Relaxed structures from a DFT study of a Si vacancy near the interface of HfO2/SiO2 on Si0.75Ge0.25(001) strained to Si

They can include metastable forms and reference structures, such as a clean host or a free molecule. Learned potentials proposed many of the starting structures, and made any amorphous part.

A periodic cell (Ge22H4Hf33O130Si99, charge -4), relaxed in r2SCAN:
288
Lattice="10.8885 0 0 0 10.8885 0 1.0626 -0.3853 38.1647" pbc="T T T"
O 2.877 2.731 0.111
O 8.352 8.094 0.163
Si 9.51 9.238 0.236
Si 4.078 3.836 0.255
Si 2.034 7.03 0.307
Si 4.109 9.361 0.331
Si 1.628 1.715 0.361
Si 7.239 6.945 0.441
Si 7.525 1.768 0.513
Si 9.167 3.539 0.524
Si 0.282 8.104 1.532
Ge 2.86 0.027 1.59
Si 5.707 2.743 1.645
Si 8.539 0.017 1.667
Si 3.095 5.479 1.666
Ge 5.625 8.144 1.674
Ge 0.097 2.722 1.796
Ge 8.337 5.354 1.784
Si 4.331 1.345 2.989
Ge 1.585 4.182 3.033
Si 9.852 6.76 3.01
Si 1.555 9.482 3.016
Ge 7.056 9.577 3.016
Si 4.367 6.767 3.148
Si 9.792 1.262 3.207
Si 6.946 4.049 3.183
Si 5.648 0 4.426
Ge 2.962 2.711 4.399
Ge 8.438 8.124 4.4
Si 2.954 8.161 4.419
Si 8.371 2.664 4.484
Si 0.251 5.482 4.491
Si 0.281 10.81 4.504
Si 5.681 5.434 4.559
Si 1.615 1.335 5.836
Si 7.01 1.303 5.825
Si 4.286 4.072 5.837
Si 9.755 4.074 5.818
Si 1.635 6.817 5.827
Si 4.328 9.502 5.832
Si 9.775 9.491 5.824
Si 7.071 6.792 5.877
Si 2.993 0.009 7.204
Si 0.233 2.707 7.182
Ge 5.633 2.672 7.186
Si 8.434 5.44 7.231
Ge 0.223 8.121 7.208
Ge 8.369 10.804 7.237
Ge 2.999 5.467 7.267
Si 5.701 8.146 7.25
Si 4.317 1.32 8.636
Si 9.762 1.345 8.552
Si 1.569 4.077 8.571
Ge 6.981 4.096 8.587
Si 9.751 6.805 8.639
Ge 1.613 9.535 8.594
Si 4.466 6.752 8.714
Si 7.07 9.392 8.714
Si 11.05 -0.013 9.938
Si 2.955 2.773 9.926
Si 5.714 -0.042 9.979
Ge 8.384 2.692 9.96
Si 11.101 5.421 9.953
Ge 3.014 8.137 10.007
Si 5.88 5.48 10.195
Si 8.355 7.955 10.167
Si 1.498 1.44 11.16
Si 4.314 4.119 11.34
Si 9.466 4.359 11.26
Si 1.544 6.806 11.344
Si 9.682 9.532 11.338
Si 6.99 1.342 11.401
Si 4.452 9.465 11.369
Si 7.721 6.139 11.993
Ge 2.942 0.094 12.511
Ge 10.908 2.799 12.513
Si 5.623 2.74 12.743
Si 2.979 5.546 12.708
Si 11.045 8.181 12.69
Si 8.312 -0.03 12.801
Ge 5.873 7.975 12.758
Ge 6.985 4.371 13.85
Si 9.392 6.862 13.757
Ge 1.469 4.159 13.867
Si 1.58 9.619 13.869
Si 4.231 1.379 14.066
Si 9.687 1.389 14.054
Si 4.212 6.955 14.201
Ge 6.962 9.55 14.36
Si 10.675 5.341 15.003
Si 2.559 2.569 15.197
Si 8.582 3.12 15.183
Si 0.483 0.232 15.274
Si 3.204 8.805 15.334
Si 5.804 5.775 15.433
Si 4.984 10.468 15.397
Si 8.195 7.857 15.575
O 1.514 1.423 15.725
O 9.721 4.188 15.728
O 7.003 6.788 15.918
H 11.314 6.168 16.059
O 7.901 2.448 16.518
O 3.023 3.355 16.542
O 11.138 10.288 16.681
H 5.208 0.004 16.811
O 2.413 8.662 16.802
O 5.168 5.313 16.868
O 8.9 8.074 17.06
Si 1.225 9.394 17.646
Si 7.781 2.739 18.104
Si 2.539 3.427 18.081
O 10.001 5.931 18.14
O 1.01 4.01 18.165
O 6.367 3.495 18.32
Si 5.26 4.672 18.33
Si 9.752 7.519 18.329
O 11.176 8.289 18.365
O 9.176 3.47 18.547
O 2.63 1.945 18.692
O 3.739 4.282 18.783
Si 10.443 4.494 18.752
O 1.93 10.303 18.781
O 7.562 1.381 18.936
O 5.859 5.662 19.469
Si 2.033 0.788 19.631
O 8.983 7.755 19.766
O 11.413 1.282 20.002
O 6.648 10.052 20.045
Si 7.535 0.51 20.294
O 10.649 4.687 20.332
O 9.117 0.201 20.57
O 2.91 0.603 20.963
Si 6.319 5.227 20.971
Si 10.366 1.006 21.178
O 7.768 4.55 21.179
Si 9.167 7.99 21.373
O 4.081 8.177 21.359
Hf 5.915 8.845 21.412
O 7.036 1.228 21.647
O 5.246 4.15 21.576
O 3.204 5.74 21.715
O 6.31 6.664 21.738
O 10.358 8.916 21.761
Hf 9.638 4.444 21.948
O 9.985 2.392 22
O 9.291 6.562 22.207
O 1.619 7.74 22.24
O 7.821 8.554 22.169
O 2.789 3.16 22.277
Si 3.831 4.379 22.298
Si 3.123 7.259 22.29
O 11.037 0.263 22.452
O 5.307 10.263 22.702
Hf 3.148 0.981 22.889
O 11.219 4.781 23.242
Hf 0.761 9.212 23.248
O 2.624 9.977 23.422
Hf 7.558 6.691 23.498
Hf 6.585 0.923 23.573
O 4.859 1.97 23.638
O 1.58 1.791 23.846
O 3.626 7.275 23.889
O 3.794 4.61 23.964
O 6.411 5.062 23.969
Hf 10.421 1.532 24.068
O 8.382 2.038 24.092
O 8.801 4.874 24.082
Hf 1.808 3.815 24.241
O 5.991 7.707 24.355
Hf 4.628 9.321 24.54
Hf 10.394 6.021 24.822
O 11.452 7.82 24.767
O 8.771 7.451 24.929
O 6.537 10.237 24.872
O 10.656 10.632 24.889
Hf 7.431 3.636 25.148
Hf 4.969 5.988 25.083
O 3.769 0.367 25.215
O 10.974 3.047 25.369
O 1.358 5.462 25.515
O 6.504 1.757 25.601
Hf 4.478 2.257 25.789
O 2.654 3.066 26.006
O 3.371 8.685 26.014
O 5.524 4.07 26.095
Hf 1.973 7.27 26.251
O 6.707 6.28 26.468
O 3.685 6.083 26.643
O 9.879 6.019 26.747
O 8.612 9.742 26.681
Hf 6.602 -0.264 26.843
Hf 8.321 7.629 26.927
Hf 10.477 10.422 26.922
O 7.967 3.75 27.037
O 1.541 0.772 27.057
O 1.163 9.083 27.11
Hf 3.126 10.402 27.05
O 9.961 1.465 27.188
Hf 0.946 2.68 27.256
O 4.679 1.119 27.504
O 6.659 8.737 27.754
Hf 6.505 4.962 28.011
O 7.239 1.136 28.29
O 1.806 6.808 28.272
O 9.925 7.911 28.255
O 10.377 3.888 28.354
Hf 8.838 2.473 28.485
O 2.24 3.754 28.472
Hf 3.38 5.447 28.629
O 4.88 3.785 28.673
O 8.048 6.108 28.709
Hf 9.983 5.839 28.882
O 5.19 6.444 28.973
O 2.77 9.651 29.034
O 10.573 10.335 29.057
Hf 11.665 8.519 29.157
Hf 5.578 1.918 29.264
O 7.274 3.455 29.54
Hf 5.794 8.348 29.502
O 0.913 1.86 29.561
O 5.39 10.469 29.728
O 3.742 1.497 30.075
Hf 2.362 2.952 30.346
O 11.026 6.936 30.334
O 9.233 1.86 30.412
O 2.887 5.121 30.532
O 7.367 8.167 30.563
Hf 10.869 0.493 30.735
Hf 3.61 10.348 30.65
O 9.533 4.622 30.937
O 4.45 8.493 31.081
O 0.895 9.365 31.075
O 5.848 2.51 31.395
Hf 7.905 3.226 31.503
O 1.957 0.842 31.775
O 1.07 3.684 31.824
Si 10.58 4.475 32.142
Si 7.698 8.409 32.115
O 3.509 3.386 32.236
O 7.096 4.926 32.249
Hf 11.15 7.852 32.294
O 2.394 7.209 32.419
O 9.16 7.87 32.419
O 9.874 0.111 32.463
O 7.445 9.966 32.468
Hf 2.507 5.178 32.593
Si 4.841 2.603 32.668
O 7.8 1.724 32.809
O 11.229 5.795 32.808
O 3.232 9.833 32.88
O 6.509 7.595 32.967
Si 8.396 0.259 33.079
Si 2.764 0.469 33.148
O 4.27 1.129 33.079
O 4.742 5.937 33.101
Hf 4.066 7.947 33.095
O 9.806 3.549 33.265
Si 6.389 5.932 33.258
O 5.441 3.316 34.021
O 11.211 8.693 34.117
O 1.946 0.768 34.48
O 2.458 5.177 34.573
O 8.251 0.052 34.708
O 7.199 5.818 34.683
Si 10.004 3.408 34.909
O 3.434 7.595 34.982
O 11.528 2.859 35.274
O 9.278 7.436 35.437
O 3.501 2.53 35.523
O 8.814 2.478 35.46
Si 5.125 2.789 35.542
O 9.652 4.883 35.461
Si 10.781 8.103 35.54
Si 1.978 1.932 35.613
Si 8.501 6.03 35.641
Si 2.468 6.425 35.594
Si 7.815 1.22 35.73
O 6.206 1.558 35.687
O 11.846 6.942 35.908
O 5.462 3.768 36.811
O 10.836 9.171 36.803
O 1.894 1.223 37.072
O 2.885 5.845 37.067
O 7.889 5.949 37.147
O 8.13 0.736 37.233
H 5.827 9.555 37.292
H 10.724 3.601 37.374
O 4.058 7.884 38.002

A periodic cell (Ge22H4Hf33O130Si99, charge -4), relaxed in r2SCAN:
288
Lattice="10.8885 0 0 0 10.8885 0 1.0626 -0.3853 38.1647" pbc="T T T"
O 2.857 2.756 0.132
O 8.328 8.114 0.157
Si 9.485 9.261 0.224
Si 4.06 3.859 0.266
Si 2.008 7.057 0.303
Si 4.086 9.388 0.33
Si 1.603 1.748 0.384
Si 7.207 6.972 0.428
Si 7.505 1.788 0.511
Si 9.146 3.559 0.528
Si 0.256 8.129 1.526
Ge 2.837 0.049 1.593
Si 5.688 2.761 1.648
Si 8.519 0.038 1.663
Si 3.071 5.505 1.664
Ge 5.603 8.17 1.673
Ge 0.07 2.751 1.814
Ge 8.307 5.379 1.773
Si 4.311 1.363 2.989
Ge 1.567 4.209 3.038
Si 9.827 6.78 3.001
Si 1.532 9.501 3.014
Ge 7.037 9.598 3.014
Si 4.346 6.789 3.145
Si 9.769 1.278 3.21
Si 6.927 4.069 3.181
Si 5.628 0.017 4.424
Ge 2.942 2.73 4.397
Ge 8.417 8.141 4.396
Si 2.932 8.18 4.416
Si 8.349 2.683 4.483
Si 0.226 5.505 4.489
Si 0.261 10.827 4.502
Si 5.659 5.452 4.555
Si 6.989 1.32 5.823
Si 1.596 1.35 5.832
Si 4.267 4.088 5.833
Si 9.736 4.09 5.814
Si 1.614 6.835 5.824
Si 4.309 9.516 5.828
Si 9.756 9.506 5.821
Si 7.052 6.807 5.872
Ge 8.35 -0.071 7.231
Si 2.974 0.023 7.199
Si 0.215 2.721 7.177
Ge 5.612 2.687 7.182
Si 8.415 5.454 7.226
Ge 0.204 8.137 7.205
Si 5.681 8.158 7.245
Ge 2.979 5.482 7.261
Si 9.745 1.356 8.547
Si 4.3 1.331 8.631
Si 1.553 4.088 8.565
Ge 6.963 4.107 8.581
Si 9.735 6.816 8.632
Ge 1.597 9.547 8.59
Si 4.448 6.763 8.708
Si 7.054 9.403 8.707
Si 11.033 -0.003 9.933
Si 2.94 2.784 9.918
Si 11.085 5.43 9.944
Si 5.699 -0.033 9.971
Ge 8.365 2.702 9.953
Ge 2.997 8.146 10.001
Si 5.864 5.489 10.19
Si 8.34 7.964 10.16
Si 1.481 1.45 11.15
Si 9.446 4.371 11.249
Si 4.301 4.124 11.335
Si 1.528 6.813 11.336
Si 9.668 9.536 11.332
Si 6.975 1.347 11.395
Si 4.441 9.469 11.359
Si 7.709 6.154 11.976
Ge 2.93 0.102 12.493
Ge 10.887 2.809 12.498
Si 5.611 2.744 12.738
Si 2.961 5.548 12.697
Si 11.028 8.182 12.685
Si 8.297 -0.027 12.793
Ge 5.865 7.979 12.751
Si 9.378 6.862 13.758
Si 1.575 9.621 13.846
Ge 1.447 4.162 13.854
Ge 6.988 4.359 13.851
Si 9.678 1.389 14.038
Si 4.217 1.379 14.053
Si 4.207 6.945 14.187
Ge 6.954 9.552 14.358
Si 10.654 5.334 15.005
Si 0.477 0.232 15.247
Si 2.542 2.57 15.173
Si 8.574 3.098 15.196
Si 3.199 8.797 15.304
Si 5.803 5.765 15.416
Si 4.97 10.467 15.383
Si 8.183 7.857 15.581
O 1.503 1.423 15.718
O 9.706 4.179 15.734
O 6.986 6.791 15.916
H 11.291 6.157 16.066
O 7.931 2.393 16.538
O 3.013 3.38 16.505
O 11.118 10.272 16.644
H 5.184 0 16.801
O 5.177 5.281 16.848
O 2.398 8.64 16.768
O 8.876 8.064 17.078
Si 1.209 9.377 17.6
Si 2.535 3.436 18.044
Si 7.796 2.703 18.119
O 1.011 4.02 18.145
O 9.985 5.926 18.168
O 6.36 3.435 18.298
Si 5.272 4.63 18.303
Si 9.747 7.517 18.336
O 11.174 8.278 18.342
O 9.18 3.462 18.549
O 2.622 1.94 18.622
O 1.916 10.294 18.728
O 3.745 4.266 18.764
Si 10.445 4.485 18.755
O 7.597 1.374 19.001
O 5.899 5.612 19.434
Si 2.032 0.783 19.558
O 9.018 7.781 19.792
O 11.427 1.289 19.974
O 6.702 10.023 20.082
O 10.681 4.652 20.334
Si 7.571 0.49 20.354
O 9.158 0.183 20.627
O 2.949 0.577 20.863
Si 6.379 5.163 20.928
O 7.812 4.463 21.148
Si 10.424 0.996 21.187
Si 9.19 7.968 21.404
Hf 5.993 8.755 21.413
O 5.264 4.128 21.534
O 4.132 8.143 21.635
O 7.069 1.187 21.718
O 6.41 6.607 21.673
O 3.2 5.717 21.756
O 10.336 8.922 21.863
O 10.038 2.364 22.033
Hf 9.677 4.413 21.957
O 2.821 3.126 22.209
O 9.308 6.52 22.187
O 1.594 7.733 22.247
O 7.848 8.522 22.212
Si 3.861 4.343 22.275
O 11.185 0.27 22.423
Si 3.067 7.198 22.392
O 5.42 10.177 22.7
Hf 3.121 1.025 22.767
O 11.267 4.759 23.241
Hf 0.774 9.226 23.288
O 2.704 9.974 23.421
Hf 7.581 6.615 23.502
Hf 6.589 0.808 23.637
O 4.824 1.818 23.618
O 1.652 1.786 23.867
O 3.843 4.549 23.937
O 6.455 4.965 23.941
O 3.447 7.227 24.044
Hf 10.472 1.524 24.09
O 8.434 1.94 24.134
O 8.851 4.827 24.078
O 5.911 7.599 24.196
Hf 1.85 3.813 24.278
Hf 4.501 9.225 24.382
Hf 10.444 6.006 24.827
O 11.503 7.83 24.805
O 8.807 7.42 24.888
O 10.756 10.609 24.869
O 6.376 10.097 24.982
Hf 5.032 5.893 25.104
Hf 7.472 3.572 25.162
O 3.924 0.186 25.38
O 11.017 3.021 25.381
O 1.413 5.465 25.505
O 6.514 1.692 25.572
Hf 4.498 2.198 25.833
O 2.683 3.038 26.007
O 5.551 3.99 26.075
Hf 2.138 7.273 26.193
O 3.695 8.627 26.161
O 6.769 6.215 26.406
O 3.735 5.962 26.617
O 9.91 5.935 26.724
O 8.749 9.717 26.658
Hf 8.44 7.587 26.92
Hf 10.627 10.402 26.939
Hf 6.782 10.511 26.917
O 7.977 3.718 27.048
O 1.614 0.747 27.134
O 1.367 9.091 27.097
O 10.005 1.422 27.188
Hf 3.257 10.364 27.188
Hf 0.996 2.644 27.302
O 4.552 1.282 27.603
O 6.883 8.606 27.743
Hf 6.551 5 28.047
O 1.919 6.829 28.217
O 10.081 7.865 28.187
O 7.228 1.108 28.267
O 10.394 3.847 28.362
Hf 8.857 2.437 28.481
O 2.253 3.77 28.477
O 4.928 3.873 28.72
Hf 3.457 5.456 28.652
O 8.129 6.09 28.712
Hf 10.057 5.802 28.876
O 5.2 6.553 28.894
O 10.66 10.295 29.032
Hf 0.893 8.483 29.163
O 2.884 9.626 29.157
Hf 5.57 1.911 29.328
Hf 5.604 8.591 29.302
O 7.295 3.423 29.54
O 0.905 1.866 29.578
O 5.411 -0.183 29.967
O 3.699 1.595 30.136
O 11.116 6.899 30.306
O 9.23 1.825 30.401
Hf 2.325 3.012 30.367
O 7.218 8.398 30.398
O 2.876 5.153 30.535
Hf 10.873 0.471 30.738
Hf 3.617 10.455 30.792
O 9.541 4.622 30.931
O 4.461 8.586 31.122
O 0.882 9.359 31.074
O 5.837 2.556 31.427
Hf 7.907 3.233 31.509
O 1.903 0.851 31.83
O 1.055 3.73 31.863
Si 7.621 8.479 31.939
Si 10.559 4.51 32.164
O 7.095 4.931 32.238
O 9.103 7.919 32.188
O 3.486 3.434 32.258
Hf 11.085 7.874 32.273
O 2.374 7.245 32.414
O 9.863 0.104 32.457
O 7.415 9.995 32.469
Hf 2.493 5.227 32.603
Si 4.809 2.639 32.681
O 7.81 1.74 32.812
O 11.178 5.841 32.831
O 6.508 7.606 32.844
O 3.19 9.863 32.96
Si 8.383 0.262 33.075
O 4.216 1.16 33.072
O 4.731 5.963 33.087
Hf 4.063 7.977 33.061
Si 2.709 0.496 33.209
Si 6.383 5.973 33.206
O 9.778 3.58 33.279
O 5.416 3.332 34.039
O 11.129 8.724 34.088
O 1.895 0.805 34.535
O 2.436 5.207 34.579
O 7.169 5.88 34.65
O 8.239 0.072 34.709
Si 9.97 3.442 34.922
O 3.433 7.624 34.979
O 11.498 2.912 35.298
O 9.245 7.467 35.428
O 8.789 2.501 35.472
O 3.476 2.557 35.547
O 9.603 4.914 35.473
Si 10.746 8.135 35.524
Si 1.943 1.984 35.647
Si 5.104 2.807 35.556
Si 8.456 6.069 35.627
Si 2.457 6.47 35.584
Si 7.795 1.236 35.729
O 6.183 1.573 35.698
O 11.829 6.991 35.884
O 5.446 3.785 36.825
O 10.803 9.2 36.792
O 1.854 1.277 37.105
O 2.85 5.88 37.064
O 7.837 5.995 37.133
O 8.111 0.752 37.235
H 5.806 9.583 37.293
H 10.713 3.623 37.384
O 4.037 7.909 38.007

A periodic cell (Ge22H4Hf33O130Si99, charge -3, net moment 1 μB), relaxed in r2SCAN:
288
Lattice="10.8885 0 0 0 10.8885 0 1.0626 -0.3853 38.1647" pbc="T T T"
O 2.857 2.785 0.083
O 8.323 8.155 0.125
Si 4.063 3.882 0.243
Si 9.49 9.29 0.214
Si 2.014 7.08 0.309
Si 4.085 9.412 0.313
Si 1.611 1.768 0.353
Si 7.217 7.003 0.422
Si 7.513 1.82 0.509
Si 9.154 3.591 0.512
Si 0.257 8.159 1.518
Ge 2.841 0.079 1.575
Si 5.689 2.794 1.632
Si 8.527 0.069 1.656
Si 3.083 5.528 1.657
Ge 5.605 8.203 1.659
Ge 0.084 2.777 1.789
Ge 8.317 5.415 1.756
Si 4.309 1.399 2.974
Ge 1.574 4.235 3.028
Si 9.823 6.817 2.992
Si 1.53 9.54 2.999
Ge 7.037 9.636 3.005
Si 4.348 6.825 3.136
Si 9.778 1.314 3.197
Si 6.929 4.114 3.157
Si 5.63 0.066 4.412
Ge 2.949 2.763 4.397
Si 2.925 8.219 4.4
Ge 8.419 8.186 4.39
Si 0.266 -0.024 4.498
Si 8.357 2.735 4.455
Si 0.219 5.536 4.468
Si 5.664 5.493 4.542
Si 1.594 1.391 5.834
Si 6.99 1.396 5.797
Si 4.277 4.131 5.828
Si 9.742 4.123 5.809
Si 1.588 6.876 5.797
Si 4.3 9.564 5.804
Si 9.752 9.554 5.821
Si 7.053 6.851 5.86
Ge 8.366 0.038 7.197
Si 2.976 0.066 7.193
Si 0.215 2.76 7.192
Ge 5.636 2.754 7.198
Ge 2.94 5.512 7.217
Si 8.419 5.494 7.212
Si 5.668 8.211 7.211
Ge 11.079 8.169 7.207
Si 4.302 1.391 8.617
Si 9.736 1.431 8.591
Si 1.547 4.133 8.579
Ge 7.014 4.159 8.613
Si 4.374 6.821 8.627
Si 9.732 6.824 8.64
Si 7.027 9.539 8.613
Ge 1.583 9.594 8.575
Si 11.038 0.031 9.941
Si 2.959 2.825 9.928
Si 5.704 0.048 9.964
Si 11.081 5.45 9.992
Ge 2.971 8.184 9.983
Si 8.343 8.16 10.011
Ge 8.403 2.801 10.061
Si 5.745 5.543 10.083
Si 1.551 1.428 11.157
Si 1.534 6.839 11.344
Si 4.404 9.544 11.309
Si 6.997 1.388 11.421
Si 4.332 4.138 11.375
Si 9.708 9.543 11.36
Si 9.624 4.326 11.462
Si 7.276 6.689 11.548
Ge 2.93 0.074 12.53
Ge 11.023 2.721 12.563
Si 2.957 5.549 12.698
Si 10.969 8.086 12.731
Si 8.333 -0.014 12.786
Si 5.667 2.775 12.798
Ge 5.74 8.134 12.76
Si 9.263 6.543 13.559
Ge 1.521 4.135 13.926
Ge 7.089 4.319 13.947
Si 1.567 9.55 13.853
Si 4.267 1.348 14.044
Si 9.734 1.346 14.066
Si 4.222 6.908 14.181
Ge 7.028 9.531 14.341
Si 10.643 5.27 14.996
Si 2.614 2.512 15.208
Si 0.517 0.181 15.273
Si 8.604 3.012 15.258
Si 3.229 8.774 15.305
Si 5.809 5.712 15.434
Si 5.025 10.429 15.372
Si 8.211 7.705 15.481
O 1.549 1.377 15.724
O 9.747 4.107 15.785
H 11.231 6.178 16.017
O 6.937 6.798 15.953
O 8.086 2.224 16.616
O 3.097 3.256 16.576
O 11.175 10.26 16.701
H 5.235 -0.045 16.793
O 2.466 8.644 16.8
O 5.08 5.355 16.874
O 8.972 7.942 16.959
Si 1.257 9.343 17.636
Si 7.836 2.688 18.133
Si 2.593 3.341 18.098
O 6.451 3.524 18.16
O 1.067 3.932 18.189
O 10.046 5.856 18.169
Si 5.281 4.632 18.279
Si 9.789 7.449 18.269
O 11.209 8.221 18.337
O 9.223 3.408 18.632
O 2.67 1.862 18.728
O 3.799 4.183 18.814
Si 10.502 4.425 18.767
O 1.933 10.219 18.829
O 7.478 1.435 19.076
O 5.889 5.589 19.45
Si 2.045 0.716 19.649
O 9.004 7.729 19.716
O 11.438 1.245 20.036
O 6.651 10.039 20.114
Si 7.529 0.508 20.378
O 10.733 4.64 20.352
O 9.121 0.197 20.593
Si 6.367 5.159 20.936
O 2.914 0.529 20.999
Si 10.377 0.989 21.198
O 7.811 4.492 21.191
Si 9.191 7.951 21.318
Hf 5.99 8.765 21.442
O 5.281 4.114 21.58
O 6.37 6.619 21.668
O 10.365 8.893 21.734
O 7.078 1.18 21.772
O 3.248 5.714 21.819
Hf 9.697 4.421 21.942
O 10.013 2.369 22.046
O 4.14 8.193 22.004
O 9.298 6.532 22.169
O 7.855 8.532 22.158
O 2.83 3.112 22.29
Si 3.886 4.318 22.335
O 1.554 7.659 22.306
O 11.039 0.237 22.478
Si 3.019 7.147 22.516
O 5.39 10.238 22.704
Hf 3.137 0.993 22.894
O 11.265 4.78 23.265
Hf 0.693 9.2 23.268
O 2.592 9.929 23.439
Hf 7.58 6.601 23.465
Hf 6.579 0.818 23.666
O 4.875 1.903 23.662
O 1.594 1.774 23.87
O 3.846 4.533 24
O 6.455 4.975 23.971
Hf 10.432 1.506 24.102
O 8.845 4.84 24.083
O 8.41 1.957 24.154
O 3.359 7.157 24.179
O 5.882 7.585 24.181
Hf 1.821 3.802 24.29
Hf 4.449 9.166 24.279
O 11.454 7.813 24.81
Hf 10.421 6.007 24.859
O 8.74 7.429 24.9
O 10.664 10.579 24.886
O 6.268 10.108 25
Hf 5.032 5.901 25.136
O 3.776 0.28 25.238
Hf 7.489 3.577 25.161
O 10.994 3.037 25.391
O 6.53 1.678 25.634
O 1.38 5.458 25.563
Hf 4.502 2.225 25.802
O 2.677 3.02 26.027
O 5.572 4.001 26.106
O 3.685 8.695 26.14
Hf 2.133 7.288 26.169
O 6.712 6.256 26.454
O 3.744 5.99 26.66
O 9.826 5.968 26.739
O 8.608 9.757 26.672
Hf 8.329 7.616 26.915
Hf 10.515 10.383 26.939
Hf 6.671 10.606 26.915
O 7.992 3.737 27.048
O 1.305 9.102 27.04
O 1.522 0.751 27.057
Hf 3.121 10.424 27.078
O 9.96 1.427 27.186
Hf 0.96 2.667 27.297
O 4.638 1.134 27.523
O 6.674 8.693 27.741
Hf 6.531 4.95 28.04
O 10.011 7.93 28.144
O 1.914 6.858 28.221
O 7.243 1.137 28.31
O 10.392 3.881 28.352
Hf 8.866 2.459 28.5
O 2.254 3.76 28.477
O 4.907 3.786 28.687
Hf 3.403 5.45 28.652
O 8.064 6.144 28.702
Hf 9.994 5.835 28.864
O 5.22 6.438 28.985
O 10.62 10.315 29.036
Hf 0.848 8.504 29.131
O 2.774 9.693 29.064
Hf 5.583 1.926 29.305
O 0.922 1.857 29.537
O 7.303 3.46 29.541
Hf 5.773 8.366 29.497
O 5.41 10.508 29.76
O 3.744 1.523 30.087
O 11.057 6.935 30.274
O 9.258 1.852 30.411
Hf 2.354 2.965 30.361
O 2.875 5.121 30.538
O 7.36 8.206 30.534
Hf 10.893 0.476 30.735
Hf 3.626 10.376 30.682
O 9.547 4.636 30.904
O 4.44 8.505 31.07
O 0.903 9.355 31.056
O 5.856 2.523 31.394
Hf 7.925 3.237 31.522
O 1.95 0.846 31.77
O 1.063 3.678 31.834
Si 10.579 4.489 32.124
Si 7.699 8.412 32.093
O 3.509 3.393 32.234
O 7.09 4.933 32.23
Hf 11.153 7.861 32.289
O 9.881 0.101 32.447
O 2.396 7.216 32.411
O 9.162 7.854 32.364
O 7.457 9.961 32.474
Hf 2.511 5.186 32.612
Si 4.841 2.611 32.667
O 7.809 1.717 32.788
O 11.232 5.808 32.782
O 6.505 7.595 32.931
O 3.223 9.842 32.879
O 4.267 1.129 33.049
Si 8.406 0.256 33.08
O 4.734 5.942 33.092
Hf 4.062 7.954 33.1
Si 2.755 0.479 33.154
O 9.77 3.581 33.237
Si 6.383 5.937 33.244
O 5.445 3.325 34.01
O 11.195 8.716 34.088
O 1.934 0.788 34.475
O 2.446 5.198 34.58
O 8.258 0.071 34.706
O 7.191 5.833 34.663
Si 9.985 3.436 34.892
O 3.425 7.611 34.971
O 11.513 2.887 35.231
O 8.793 2.507 35.429
O 9.64 4.914 35.436
O 9.263 7.467 35.401
O 3.492 2.552 35.491
Si 5.119 2.807 35.538
Si 10.763 8.138 35.523
Si 1.964 1.965 35.601
Si 8.49 6.061 35.627
Si 2.451 6.451 35.6
Si 7.807 1.242 35.725
O 6.195 1.571 35.672
O 11.828 6.975 35.88
O 5.455 3.798 36.791
O 10.823 9.212 36.773
O 1.872 1.273 37.061
O 2.861 5.883 37.071
O 7.873 5.995 37.126
O 8.129 0.777 37.227
H 5.798 9.602 37.27
H 10.71 3.633 37.353
O 4.036 7.93 37.984
